Relaxed structures: Fe5Ge3

In Fe5Ge3, one Fe atom in 20 (8-fold site) was replaced by Al, Co or Ni. All runs used one cell of 32 atoms, in which the atoms and the lattice relaxed.

Fe5Ge3 (P63/mcm), spin-polarized, relaxed in r2SCAN:
{"group": "P6_3/mcm", "cell": {"a": 7.056, "c": 4.788}, "sites": [["Fe", "4d", "1/3", "2/3", 0], ["Fe", "6g", 0, 0.2082, 0.25], ["Ge", "6g", 0, 0.4026, 0.75]]}

Fe5Ge3 (P63/mcm), spin-polarized, relaxed in HSE06:
{"group": "P6_3/mcm", "cell": {"a": 7.279, "c": 4.804}, "sites": [["Fe", "4d", "1/3", "2/3", 0], ["Fe", "6g", 0, 0.2024, 0.25], ["Ge", "6g", 0, 0.4046, 0.75]]}

Al substituting for Fe (8-fold site) in Fe5Ge3 (P63/mcm), 1 in 20, spin-polarized, relaxed in r2SCAN:
{"group": "P312", "cell": {"a": 7.082, "c": 9.678}, "sites": [["Al", "1c", "1/3", "2/3", 0], ["Fe", "1d", "1/3", "2/3", 0.5], ["Fe", "1e", "2/3", "1/3", 0], ["Fe", "1f", "2/3", "1/3", 0.5], ["Fe", "2h", "1/3", "2/3", 0.2457], ["Fe", "2i", "2/3", "1/3", 0.2536], ["Fe", "6l", 0.003, 0.2161, 0.1069], ["Fe", "6l", 0.2147, 0.0042, 0.6102], ["Ge", "6l", 0.0047, 0.4036, 0.37], ["Ge", "6l", 0.4024, 0.0081, 0.8644]]}

Al substituting for Fe (8-fold site) in Fe5Ge3 (P63/mcm), 1 in 20, spin-polarized, relaxed in PBEsol:
{"group": "P312", "cell": {"a": 6.869, "c": 9.517}, "sites": [["Al", "1c", "1/3", "2/3", 0], ["Fe", "1d", "1/3", "2/3", 0.5], ["Fe", "1e", "2/3", "1/3", 0], ["Fe", "1f", "2/3", "1/3", 0.5], ["Fe", "2h", "1/3", "2/3", 0.2419], ["Fe", "2i", "2/3", "1/3", 0.2551], ["Fe", "6l", 0.0082, 0.242, 0.117], ["Fe", "6l", 0.2323, 0.0023, 0.6203], ["Ge", "6l", 0.0048, 0.3956, 0.3736], ["Ge", "6l", 0.3941, 0.0127, 0.866]]}

Al substituting for Fe (8-fold site) in Fe5Ge3 (P63/mcm), 1 in 20, spin-polarized, relaxed in HSE06:
{"group": "P312", "cell": {"a": 7.316, "c": 9.722}, "sites": [["Al", "1c", "1/3", "2/3", 0], ["Fe", "1d", "1/3", "2/3", 0.5], ["Fe", "1e", "2/3", "1/3", 0], ["Fe", "1f", "2/3", "1/3", 0.5], ["Fe", "2h", "1/3", "2/3", 0.2473], ["Fe", "2i", "2/3", "1/3", 0.2517], ["Fe", "6l", 0.2056, 0.0028, 0.1121], ["Fe", "6l", 0.2064, 0.0052, 0.6131], ["Ge", "6l", 0.0022, 0.4059, 0.3721], ["Ge", "6l", 0.406, 0.0055, 0.8682]]}

Co substituting for Fe (8-fold site) in Fe5Ge3 (P63/mcm), 1 in 20, spin-polarized, relaxed in r2SCAN:
{"group": "P312", "cell": {"a": 6.992, "c": 9.612}, "sites": [["Co", "1c", "1/3", "2/3", 0], ["Fe", "1d", "1/3", "2/3", 0.5], ["Fe", "1e", "2/3", "1/3", 0], ["Fe", "1f", "2/3", "1/3", 0.5], ["Fe", "2h", "1/3", "2/3", 0.2501], ["Fe", "2i", "2/3", "1/3", 0.2491], ["Fe", "6l", 0, 0.21, 0.6275], ["Fe", "6l", 0.0014, 0.2343, 0.133], ["Ge", "6l", 0.0001, 0.3901, 0.8799], ["Ge", "6l", 0.4039, 0.0001, 0.3746]]}

Co substituting for Fe (8-fold site) in Fe5Ge3 (P63/mcm), 1 in 20, spin-polarized, relaxed in PBEsol:
{"group": "P312", "cell": {"a": 6.836, "c": 9.503}, "sites": [["Co", "1c", "1/3", "2/3", 0], ["Fe", "1d", "1/3", "2/3", 0.5], ["Fe", "1e", "2/3", "1/3", 0], ["Fe", "1f", "2/3", "1/3", 0.5], ["Fe", "2h", "1/3", "2/3", 0.2524], ["Fe", "2i", "2/3", "1/3", 0.2498], ["Fe", "6l", 0, 0.2299, 0.6243], ["Fe", "6l", 0.2312, 0.0002, 0.1255], ["Ge", "6l", 0.0016, 0.3948, 0.875], ["Ge", "6l", 0.3941, 0.0005, 0.3746]]}

Co substituting for Fe (8-fold site) in Fe5Ge3 (P63/mcm), 1 in 20, spin-polarized, relaxed in HSE06:
{"group": "P312", "cell": {"a": 7.224, "c": 9.722}, "sites": [["Co", "1c", "1/3", "2/3", 0], ["Fe", "1d", "1/3", "2/3", 0.5], ["Fe", "1e", "2/3", "1/3", 0], ["Fe", "1f", "2/3", "1/3", 0.5], ["Fe", "2h", "1/3", "2/3", 0.2485], ["Fe", "2i", "2/3", "1/3", 0.249], ["Fe", "6l", 0.0014, 0.2301, 0.1269], ["Fe", "6l", 0.2058, 0.0002, 0.6171], ["Ge", "6l", 0.3936, 0.0014, 0.8766], ["Ge", "6l", 0.4068, 0.0002, 0.3726]]}

Ni substituting for Fe (8-fold site) in Fe5Ge3 (P63/mcm), 1 in 20, spin-polarized, relaxed in r2SCAN:
{"group": "P312", "cell": {"a": 7.044, "c": 9.614}, "sites": [["Fe", "1d", "1/3", "2/3", 0.5], ["Fe", "1e", "2/3", "1/3", 0], ["Fe", "1f", "2/3", "1/3", 0.5], ["Fe", "2h", "1/3", "2/3", 0.2522], ["Fe", "2i", "2/3", "1/3", 0.2493], ["Fe", "6l", 0.0009, 0.2101, 0.6283], ["Fe", "6l", 0.2097, 0.0033, 0.132], ["Ge", "6l", 0.0037, 0.405, 0.8758], ["Ge", "6l", 0.4032, 0.0011, 0.3764], ["Ni", "1c", "1/3", "2/3", 0]]}

Ni substituting for Fe (8-fold site) in Fe5Ge3 (P63/mcm), 1 in 20, spin-polarized, relaxed in PBEsol:
{"group": "P312", "cell": {"a": 6.839, "c": 9.511}, "sites": [["Fe", "1d", "1/3", "2/3", 0.5], ["Fe", "1e", "2/3", "1/3", 0], ["Fe", "1f", "2/3", "1/3", 0.5], ["Fe", "2h", "1/3", "2/3", 0.2528], ["Fe", "2i", "2/3", "1/3", 0.2502], ["Fe", "6l", 0, 0.2304, 0.1249], ["Fe", "6l", 0.2299, 0.0002, 0.6231], ["Ge", "6l", 0.0011, 0.3948, 0.8736], ["Ge", "6l", 0.3939, 0.0003, 0.3744], ["Ni", "1c", "1/3", "2/3", 0]]}

Ni substituting for Fe (8-fold site) in Fe5Ge3 (P63/mcm), 1 in 20, spin-polarized, relaxed in HSE06:
{"group": "P312", "cell": {"a": 7.226, "c": 9.765}, "sites": [["Fe", "1d", "1/3", "2/3", 0.5], ["Fe", "1e", "2/3", "1/3", 0], ["Fe", "1f", "2/3", "1/3", 0.5], ["Fe", "2h", "1/3", "2/3", 0.2545], ["Fe", "2i", "2/3", "1/3", 0.2485], ["Fe", "6l", 0.0018, 0.2113, 0.6436], ["Fe", "6l", 0.2096, 0.0041, 0.1387], ["Ge", "6l", 0.0069, 0.4102, 0.8786], ["Ge", "6l", 0.4037, 0.0028, 0.3798], ["Ni", "1c", "1/3", "2/3", 0]]}
